Relaxed structures: Fm-3m Ir(111) on I-42d AgAlSe2(101)

12 cells of Ir(111) on 2 of AgAlSe2(101), with [2-31] along [11-1]; the film is strained by +1.5% and −4.2% in the plane and +0.8% along its normal. The learned potential PET-MAD placed the film on the substrate, for up to three pairs of terminations. DFT then relaxed up to 6 Å on each side of the interface, with the rest of the substrate held and the rest of the film rigid, and the same atoms of each slab alone.

The interface (Ag16Al16Ir72Se32), relaxed in r2SCAN+rVV10:
136
Lattice="-2.9881 6.2045 0 -8.9642 -6.2045 0 0 0 46.08" pbc="T T F"
Se -5.096 -3.287 6.76
Se -2.108 2.917 6.76
Ag -9.205 -4.767 7.356
Ag -6.217 1.438 7.356
Ag -9.298 -2.007 8.133
Ag -3.322 -2.007 8.133
Se -10.321 0.427 8.621
Se -4.345 0.427 8.621
Al -5.895 -3.825 8.905
Al -2.907 2.38 8.905
Se -7.228 -1.959 9.683
Se -4.24 4.245 9.683
Al -5.976 -0.018 10.328
Al -2.987 6.187 10.328
Se -7.478 1.778 10.783
Se -1.502 1.778 10.783
Ag -8.964 -2.43 11.629
Ag -5.976 3.775 11.629
Se -10.676 -0.519 12.283
Se -4.7 -0.519 12.283
Ag -8.964 1.392 12.938
Ag -2.988 1.392 12.938
Se -7.47 -2.797 13.784
Se -4.482 3.408 13.784
Al -5.976 -0.991 14.247
Al -2.988 5.214 14.247
Se -7.252 0.92 14.902
Se -1.276 0.92 14.902
Al -8.964 -3.373 15.557
Al -5.976 2.831 15.557
Se -10.458 -1.567 16.02
Se -4.482 -1.567 16.02
Ag -8.964 0.448 16.866
Ag -2.988 0.448 16.866
Se -7.688 -3.845 17.521
Se -4.7 2.359 17.521
Ag -5.976 -1.934 18.175
Ag -2.988 4.27 18.175
Se -7.47 0.081 19.021
Se -1.494 0.082 19.021
Al -8.964 -4.317 19.485
Al -5.976 1.887 19.485
Se -10.24 -2.406 20.14
Se -4.264 -2.406 20.14
Al -8.964 -0.495 20.794
Al -2.988 -0.495 20.794
Se -7.47 -4.894 21.258
Se -4.482 1.311 21.258
Ag -6.044 -2.805 22.107
Ag -3.011 3.348 22.105
Se -1.744 -0.984 22.755
Se -7.712 -0.865 22.78
Ag -8.888 -5.394 23.396
Ag -5.704 0.77 23.569
Se -10.323 -3.303 24.118
Se -7.368 2.778 24.097
Al -2.997 -1.605 24.726
Al -9.095 -1.357 24.691
Se -10.392 0.487 25.532
Se -4.015 0.369 25.577
Al -5.789 -3.943 25.953
Se -7.208 -1.904 26.115
Al -2.427 2.173 26.142
Se -4.015 4.255 26.082
Ir -8.12 -2.866 28.243
Ir -3.675 0.228 28.162
Ir -10.834 0.743 28.182
Ir -1.355 1.793 28.241
Ir -3.934 2.82 28.182
Ir -10.567 -1.825 28.308
Ir -5.866 -1.296 28.277
Ir -1.136 -0.777 28.262
Ir -8.373 -0.268 28.334
Ir -6.138 1.281 28.312
Ir -8.554 2.3 28.304
Ir -6.386 3.845 28.306
Ir -8.763 -4.242 30.428
Ir -4.329 -1.129 30.437
Ir -2.081 0.42 30.421
Ir -4.548 1.465 30.429
Ir -6.563 -2.693 30.48
Ir -9.046 -1.659 30.495
Ir -11.538 -0.621 30.461
Ir -6.804 -0.103 30.502
Ir -9.291 0.924 30.479
Ir -7.03 2.491 30.511
Ir -2.328 2.998 30.453
Ir -4.812 4.047 30.478
Ir -7.248 -4.068 32.685
Ir -9.742 -3.038 32.684
Ir -5.007 -2.51 32.682
Ir -7.507 -1.478 32.702
Ir -2.77 -0.954 32.683
Ir -9.997 -0.448 32.704
Ir -5.252 0.074 32.69
Ir -0.536 0.586 32.686
Ir -7.742 1.109 32.697
Ir -3.019 1.627 32.679
Ir -5.492 2.662 32.7
Ir -3.267 4.211 32.685
Ir -7.927 -5.44 34.923
Ir -5.686 -3.888 34.923
Ir -8.176 -2.854 34.923
Ir -3.445 -2.337 34.923
Ir -10.666 -1.82 34.923
Ir -5.935 -1.303 34.923
Ir -1.204 -0.786 34.923
Ir -8.425 -0.269 34.923
Ir -3.694 0.248 34.923
Ir -6.184 1.282 34.923
Ir -1.453 1.799 34.923
Ir -3.943 2.833 34.923
Ir -8.865 -4.231 37.134
Ir -6.624 -2.679 37.134
Ir -9.114 -1.645 37.134
Ir -4.383 -1.128 37.134
Ir -11.604 -0.611 37.134
Ir -6.873 -0.094 37.134
Ir -2.142 0.423 37.134
Ir -9.363 0.94 37.134
Ir -4.632 1.457 37.134
Ir -7.122 2.491 37.134
Ir -2.391 3.008 37.134
Ir -4.881 4.042 37.134
Ir -7.318 -4.057 39.318
Ir -9.808 -3.023 39.318
Ir -5.077 -2.506 39.318
Ir -7.567 -1.472 39.318
Ir -2.836 -0.955 39.318
Ir -10.057 -0.438 39.318
Ir -5.326 0.079 39.318
Ir -0.595 0.596 39.318
Ir -7.816 1.113 39.318
Ir -3.085 1.63 39.318
Ir -5.575 2.664 39.318
Ir -3.334 4.215 39.318

The strained slab of Fm-3m Ir(111) alone (Ir72), relaxed in r2SCAN+rVV10:
72
Lattice="-2.9881 6.2045 0 -8.9642 -6.2045 0 0 0 25.6" pbc="T T F"
Ir -7.863 -5.44 7.279
Ir -5.622 -3.889 7.279
Ir -8.112 -2.855 7.279
Ir -3.381 -2.338 7.28
Ir -10.602 -1.821 7.279
Ir -5.871 -1.304 7.279
Ir -1.14 -0.787 7.279
Ir -8.361 -0.27 7.279
Ir -3.63 0.247 7.279
Ir -6.12 1.282 7.279
Ir -1.389 1.798 7.279
Ir -3.879 2.833 7.279
Ir -8.813 -4.236 9.467
Ir -6.572 -2.685 9.467
Ir -9.062 -1.651 9.467
Ir -4.331 -1.134 9.467
Ir -11.552 -0.617 9.467
Ir -6.821 -0.1 9.467
Ir -2.09 0.417 9.467
Ir -9.311 0.934 9.467
Ir -4.58 1.451 9.467
Ir -7.07 2.485 9.467
Ir -2.339 3.003 9.467
Ir -4.829 4.037 9.467
Ir -7.262 -4.062 11.688
Ir -9.752 -3.028 11.688
Ir -5.021 -2.511 11.688
Ir -7.511 -1.477 11.688
Ir -2.779 -0.959 11.688
Ir -10.001 -0.443 11.688
Ir -5.27 0.075 11.688
Ir -0.538 0.592 11.688
Ir -7.76 1.109 11.688
Ir -3.029 1.626 11.688
Ir -5.519 2.66 11.688
Ir -3.278 4.211 11.688
Ir -7.939 -5.434 13.921
Ir -5.698 -3.883 13.921
Ir -8.188 -2.849 13.921
Ir -3.457 -2.332 13.921
Ir -10.678 -1.815 13.921
Ir -5.947 -1.298 13.921
Ir -1.216 -0.78 13.921
Ir -8.438 -0.263 13.921
Ir -3.706 0.254 13.921
Ir -6.197 1.288 13.921
Ir -1.465 1.805 13.921
Ir -3.955 2.839 13.921
Ir -8.877 -4.225 16.132
Ir -6.636 -2.673 16.132
Ir -9.126 -1.639 16.132
Ir -4.395 -1.122 16.132
Ir -11.616 -0.605 16.132
Ir -6.885 -0.088 16.132
Ir -2.154 0.429 16.132
Ir -9.375 0.946 16.132
Ir -4.644 1.463 16.132
Ir -7.134 2.497 16.132
Ir -2.403 3.014 16.132
Ir -4.893 4.048 16.132
Ir -7.33 -4.052 18.317
Ir -9.82 -3.018 18.317
Ir -5.089 -2.501 18.317
Ir -7.579 -1.466 18.317
Ir -2.848 -0.949 18.317
Ir -10.069 -0.432 18.317
Ir -5.338 0.085 18.317
Ir -0.607 0.602 18.317
Ir -7.828 1.119 18.317
Ir -3.097 1.636 18.317
Ir -5.587 2.67 18.317
Ir -3.346 4.221 18.317

The interface (Ag16Al16Ir72Se32), relaxed in r2SCAN+rVV10:
136
Lattice="-2.9881 6.2045 0 -8.9642 -6.2045 0 0 0 46.08" pbc="T T F"
Se -10.371 0.529 6.716
Se -4.395 0.528 6.716
Se -7.307 -1.838 7.54
Se -4.319 4.367 7.54
Al -6.349 -3.951 7.825
Al -3.361 2.254 7.825
Al -5.948 -0.061 8.376
Al -2.96 6.144 8.376
Se -7.326 1.885 8.963
Se -1.349 1.885 8.963
Ag -8.791 -2.226 9.669
Ag -5.803 3.979 9.669
Se -10.685 -0.514 10.396
Se -4.709 -0.514 10.396
Ag -8.952 1.404 10.983
Ag -2.976 1.404 10.983
Se -7.47 -2.797 11.886
Se -4.482 3.408 11.886
Al -5.976 -0.991 12.35
Al -2.988 5.214 12.35
Se -7.252 0.92 13.004
Se -1.276 0.92 13.004
Al -8.964 -3.373 13.659
Al -5.976 2.831 13.659
Se -10.458 -1.567 14.123
Se -4.482 -1.567 14.123
Ag -8.964 0.448 14.968
Ag -2.988 0.448 14.968
Se -7.688 -3.845 15.623
Se -4.7 2.359 15.623
Ag -5.976 -1.934 16.278
Ag -2.988 4.27 16.278
Se -7.47 0.081 17.123
Se -1.494 0.082 17.123
Al -8.964 -4.317 17.587
Al -5.976 1.887 17.587
Se -10.24 -2.406 18.242
Se -4.264 -2.406 18.242
Al -8.964 -0.495 18.897
Al -2.988 -0.495 18.897
Se -7.47 -4.894 19.36
Se -4.482 1.311 19.36
Ag -5.976 -2.878 20.206
Ag -2.988 3.326 20.206
Se -7.688 -0.967 20.861
Se -1.712 -0.967 20.861
Ag -8.872 -5.355 21.565
Ag -5.858 0.835 21.559
Se -7.37 2.895 22.252
Se -1.496 2.831 22.39
Al -9.009 -1.494 22.778
Al -2.942 -1.473 22.835
Se -10.246 0.384 23.615
Se -4.34 0.335 23.655
Al -5.886 -3.88 24.036
Al -3.119 2.367 24.113
Se -7.31 -1.978 24.382
Se -4.26 4.404 24.517
Se -7.331 2.18 25.813
Ag -3.509 -1.443 25.988
Ag -10.871 -0.576 26.006
Ag -6.052 -0.147 25.974
Ag -8.779 -3.151 26.055
Se -2.169 1.619 26.307
Ir -9.514 -4.483 28.33
Ir -9.793 -1.859 28.335
Ir -5.081 -1.387 28.332
Ir -2.845 0.134 28.286
Ir -10.035 0.699 28.339
Ir -7.824 2.231 28.256
Ir -3.11 2.771 28.298
Ir -7.292 -2.93 28.366
Ir -7.561 -0.357 28.355
Ir -5.335 1.197 28.36
Ir -5.549 3.773 28.385
Ir -3.313 5.325 28.362
Ir -8.011 -4.312 30.518
Ir -5.752 -2.763 30.525
Ir -8.256 -1.724 30.538
Ir -3.516 -1.201 30.518
Ir -10.743 -0.692 30.546
Ir -6.018 -0.179 30.543
Ir -1.283 0.34 30.527
Ir -8.499 0.863 30.525
Ir -3.765 1.377 30.536
Ir -6.264 2.408 30.535
Ir -1.527 2.927 30.53
Ir -4.006 3.954 30.52
Ir -4.468 -0.002 32.745
Ir -2.478 4.138 32.748
Ir -8.702 -5.684 32.754
Ir -6.457 -4.135 32.758
Ir -8.944 -3.101 32.75
Ir -4.218 -2.586 32.757
Ir -6.706 -1.548 32.762
Ir -1.983 -1.033 32.771
Ir -9.201 -0.517 32.756
Ir -6.957 1.037 32.753
Ir -2.228 1.552 32.752
Ir -4.714 2.588 32.753
Ir -9.624 -4.48 34.989
Ir -7.383 -2.929 34.989
Ir -9.873 -1.895 34.989
Ir -5.142 -1.378 34.989
Ir -7.632 -0.343 34.989
Ir -2.901 0.174 34.989
Ir -10.122 0.691 34.989
Ir -5.391 1.208 34.989
Ir -7.881 2.242 34.989
Ir -3.15 2.759 34.989
Ir -5.64 3.793 34.989
Ir -3.399 5.344 34.989
Ir -8.072 -4.305 37.2
Ir -5.83 -2.754 37.2
Ir -8.32 -1.719 37.2
Ir -3.589 -1.202 37.2
Ir -10.81 -0.685 37.2
Ir -6.079 -0.168 37.2
Ir -1.348 0.349 37.2
Ir -8.57 0.866 37.2
Ir -3.838 1.383 37.2
Ir -6.328 2.417 37.2
Ir -1.597 2.934 37.2
Ir -4.087 3.968 37.2
Ir -8.765 -5.683 39.384
Ir -6.524 -4.132 39.384
Ir -9.014 -3.098 39.384
Ir -4.283 -2.581 39.384
Ir -6.773 -1.546 39.384
Ir -2.042 -1.03 39.384
Ir -9.263 -0.512 39.384
Ir -4.532 0.005 39.384
Ir -7.022 1.039 39.384
Ir -2.291 1.556 39.384
Ir -4.781 2.59 39.384
Ir -2.54 4.141 39.384
